Relaxed crystal structures

TeO3 (Cmcm), relaxed in r2SCAN+rVV10:
{"group": "Cmcm", "cell": {"a": 7.167, "b": 12.241, "c": 7.24}, "sites": [["Te", "4b", 0, 0.5, 0], ["Te", "8d", 0.25, 0.25, 0], ["O", "8f", 0, 0.2125, 0.9364], ["O", "16h", 0.1942, 0.3989, 0.0576], ["O", "4c", 0, 0.5516, 0.25], ["O", "8g", 0.1987, 0.2086, 0.25]]}

TeO3 (P6322), relaxed in r2SCAN+rVV10:
{"group": "P6_322", "cell": {"a": 4.749, "c": 4.44}, "sites": [["Te", "2c", "1/3", "2/3", 0.25], ["O", "6g", 0.3373, 0, 0]]}

TeO3 (P-31c), relaxed in r2SCAN+rVV10:
{"group": "P-31c", "cell": {"a": 4.8, "c": 8.828}, "sites": [["Te", "2b", 0, 0, 0], ["Te", "2c", "1/3", "2/3", 0.25], ["O", "12i", 0.3233, 0.3358, 0.1236]]}

TeO3 (P321), relaxed in r2SCAN+rVV10:
{"group": "P321", "cell": {"a": 4.808, "c": 26.463}, "sites": [["Te", "2d", "1/3", "2/3", 0.0416], ["Te", "2d", "2/3", "1/3", 0.1249], ["Te", "2d", "1/3", "2/3", 0.208], ["Te", "2d", "2/3", "1/3", 0.2914], ["Te", "2c", 0, 0, 0.3749], ["Te", "2d", "1/3", "2/3", 0.4583], ["O", "3e", 0.3401, 0, 0], ["O", "6g", 0.6595, -0.0004, 0.0833], ["O", "6g", 0.3403, 0.0014, 0.1667], ["O", "6g", 0.6521, -0.0048, 0.2506], ["O", "6g", 0.3347, 0.0188, 0.3334], ["O", "6g", 0.3151, 0.3332, 0.4166], ["O", "3f", 0.3513, 0, 0.5]]}

TeO3 (R32), relaxed in r2SCAN+rVV10:
{"group": "R32", "cell": {"a": 4.808, "c": 52.925}, "sites": [["Te", "6c", 0, 0, 0.3541], ["Te", "6c", 0, 0, 0.2709], ["Te", "6c", 0, 0, 0.4374], ["Te", "6c", 0, 0, 0.1458], ["O", "9d", 0.3404, 0, 0], ["O", "18f", 0.6598, -0.0012, 0.0417], ["O", "18f", 0.3478, 0.0047, 0.0836], ["O", "18f", 0.3159, 0.3346, 0.125], ["O", "9e", 0.3517, 0, 0.5]]}

TeO3 (P42/mnm), relaxed in r2SCAN+rVV10:
{"group": "P4_2/mnm", "cell": {"a": 4.66, "c": 8.615}, "sites": [["Te", "4e", 0, 0, 0.3259], ["O", "4f", 0.3121, 0.3121, 0], ["O", "8j", 0.2941, 0.2941, 0.3285]]}

TeO3 (Pnnm), relaxed in r2SCAN+rVV10:
{"group": "Pnnm", "cell": {"a": 4.701, "b": 4.614, "c": 8.607}, "sites": [["Te", "4e", 0, 0, 0.3257], ["O", "4g", 0.3272, 0.2973, 0], ["O", "8h", 0.3147, 0.272, 0.3278]]}
